Relaxed structures: P63/mmc NiSb(10-10) on F-43m InAs(110)

4 cells of NiSb(10-10) on 3 of InAs(110), with [1-210] along [1-1-2]; the film is strained by +3.3% and −4.8% in the plane and +0.9% along its normal. The learned potential PET-MAD placed the film on the substrate, for up to three pairs of terminations. DFT then relaxed up to 6 Å on each side of the interface, with the rest of the substrate held and the rest of the film rigid, and the same atoms of each slab alone.

The interface (33 As, 33 In, 32 Ni and 32 Sb atoms), relaxed in r2SCAN+rVV10:
130
Lattice="4.3047 6.0877 0 -8.6093 6.0877 0 0 0 50.4" pbc="T T F"
As -2.147 1.722 7.101
As -6.452 7.81 7.101
As -2.147 7.81 7.101
In 0.003 0.433 7.833
In -4.302 6.521 7.833
In 0.003 6.521 7.833
In -2.143 3.034 9.412
In -6.447 9.122 9.412
In -2.143 9.122 9.412
As -4.296 4.554 9.535
As 0.009 4.554 9.535
As -4.296 10.642 9.535
As -2.148 1.553 11.628
As -6.453 7.641 11.628
As -2.148 7.641 11.628
In 0.003 0.021 11.687
In -4.301 6.109 11.687
In 0.003 6.109 11.687
In -2.152 3.044 13.804
In 2.152 3.044 13.804
As -4.305 4.566 13.804
As 0 4.566 13.804
In -2.152 9.132 13.804
As -4.305 10.653 13.804
In 0 0 15.957
As -2.152 1.522 15.957
In -4.305 6.088 15.957
In 0 6.088 15.957
As -6.457 7.61 15.957
As -2.152 7.61 15.957
In -2.152 3.044 18.109
In 2.152 3.044 18.109
As -4.305 4.566 18.109
As 0 4.566 18.109
In -2.152 9.132 18.109
As -4.305 10.653 18.109
In 0 0 20.261
As -2.152 1.522 20.261
In -4.305 6.088 20.261
In 0 6.088 20.261
As -6.457 7.61 20.261
As -2.152 7.61 20.261
In -2.152 3.044 22.414
In 2.152 3.044 22.414
As -4.305 4.566 22.414
As 0 4.566 22.414
In -2.152 9.132 22.414
As -4.305 10.653 22.414
In -8.566 6.129 24.504
In -0.102 6.162 24.459
As -6.421 7.628 24.533
As 2.12 7.552 24.502
In -4.296 6.061 24.659
As -2.201 7.708 24.722
As -0.128 4.43 26.412
In -2.343 3.031 26.584
In 2.185 3.227 26.561
As -4.237 10.711 26.637
As -4.341 4.646 26.972
In -2.146 9.112 27.075
In -0.37 6.103 28.343
As -6.137 7.488 28.358
In 0.094 0.29 28.576
As 1.963 7.39 28.568
As -2.294 7.736 29.518
In -4.101 5.616 29.561
Sb -0.954 4.899 30.845
Sb -5.692 8.26 30.833
Sb 1.104 8.175 30.914
Sb -3.332 11.191 30.9
Ni -1.179 7.377 31.733
Ni -3.261 4.412 31.845
Ni -3.347 8.856 31.827
Ni -5.451 5.915 31.903
Ni 0.981 5.912 32.106
Ni -7.623 7.36 32.148
Ni -5.443 10.415 32.085
Ni -1.164 2.805 32.188
Sb -1.161 9.67 33.024
Sb 0.999 3.604 33.142
Sb -3.293 6.646 33.082
Sb 3.149 6.589 33.135
Sb -2.318 3.643 34.221
Sb -6.479 6.59 34.225
Sb -0.174 6.698 34.17
Sb -4.33 9.618 34.185
Ni -2.231 10.417 35.35
Ni -0.104 4.376 35.372
Ni -2.256 5.894 35.367
Ni -4.387 7.387 35.394
Ni 2.038 7.399 35.369
Ni -6.535 8.913 35.39
Ni -0.11 8.927 35.371
Ni -4.385 11.939 35.385
Sb -0.095 2.07 36.562
Sb -4.4 5.114 36.562
Sb 2.057 5.114 36.562
Sb -2.247 8.157 36.562
Sb -1.171 5.112 37.624
Sb -5.476 8.156 37.624
Sb 0.981 8.156 37.624
Sb -3.324 11.2 37.624
Ni -1.18 2.835 38.798
Ni -3.315 4.345 38.798
Ni -5.484 5.879 38.798
Ni 0.973 5.879 38.798
Ni -7.62 7.389 38.798
Ni -1.163 7.389 38.798
Ni -3.332 8.923 38.798
Ni -5.467 10.432 38.798
Sb 0.984 3.591 39.916
Sb -3.32 6.635 39.916
Sb 3.137 6.635 39.916
Sb -1.168 9.678 39.916
Sb -2.248 3.59 41.114
Sb -6.553 6.633 41.114
Sb -0.096 6.633 41.114
Sb -4.401 9.677 41.114
Ni 2.015 2.856 42.093
Ni -0.056 4.321 42.094
Ni -2.289 5.9 42.093
Ni 4.168 5.9 42.093
Ni -4.36 7.365 42.094
Ni 2.097 7.365 42.094
Ni -0.137 8.944 42.093
Ni -2.208 10.408 42.094
Sb -0.095 2.067 43.352
Sb -4.4 5.111 43.352
Sb 2.057 5.111 43.352
Sb -2.248 8.155 43.352

The strained slab of P63/mmc NiSb(10-10) alone (32 Ni and 32 Sb atoms), relaxed in r2SCAN+rVV10:
64
Lattice="4.3047 6.0877 0 -8.6093 6.0877 0 0 0 25.6" pbc="T T F"
Sb -1.22 5.151 6.546
Sb -5.442 8.135 6.547
Sb 1.014 8.136 6.547
Sb -3.374 11.239 6.546
Ni -1.212 2.882 7.775
Ni -3.3 4.316 7.774
Ni -5.537 5.897 7.774
Ni 0.921 5.898 7.774
Ni -7.584 7.389 7.774
Ni -1.128 7.389 7.774
Ni -3.363 8.97 7.775
Ni -5.452 10.403 7.774
Sb -3.332 6.644 8.734
Sb 3.126 6.643 8.734
Sb 0.973 3.6 8.754
Sb -1.179 9.687 8.754
Sb -2.256 3.599 9.947
Sb -6.561 6.643 9.946
Sb -0.103 6.643 9.946
Sb -4.409 9.687 9.947
Ni -0.097 4.355 11.086
Ni -2.262 5.886 11.09
Ni -4.402 7.399 11.089
Ni 2.055 7.399 11.089
Ni -6.568 8.931 11.087
Ni -0.111 8.931 11.087
Ni -2.249 10.443 11.086
Ni -4.415 11.974 11.09
Sb -0.104 2.077 12.265
Sb -4.409 5.121 12.265
Sb 2.048 5.121 12.265
Sb -2.256 8.165 12.265
Sb -1.18 5.12 13.327
Sb -5.485 8.164 13.327
Sb 0.972 8.164 13.327
Sb -3.332 11.207 13.327
Ni -1.189 2.843 14.501
Ni -3.324 4.352 14.501
Ni -5.493 5.887 14.501
Ni 0.964 5.887 14.501
Ni -7.629 7.396 14.501
Ni -1.172 7.396 14.501
Ni -3.341 8.931 14.501
Ni -5.476 10.44 14.501
Sb 0.975 3.599 15.619
Sb -3.329 6.642 15.619
Sb 3.128 6.642 15.619
Sb -1.177 9.686 15.619
Sb -2.257 3.597 16.817
Sb -6.562 6.641 16.817
Sb -0.105 6.641 16.817
Sb -4.41 9.685 16.817
Ni 2.006 2.864 17.797
Ni -0.065 4.328 17.797
Ni -2.298 5.908 17.797
Ni 4.159 5.908 17.797
Ni -4.369 7.372 17.797
Ni 2.088 7.372 17.797
Ni -0.146 8.951 17.797
Ni -2.217 10.416 17.797
Sb -0.104 2.075 19.055
Sb -4.409 5.119 19.055
Sb 2.048 5.119 19.055
Sb -2.256 8.163 19.055
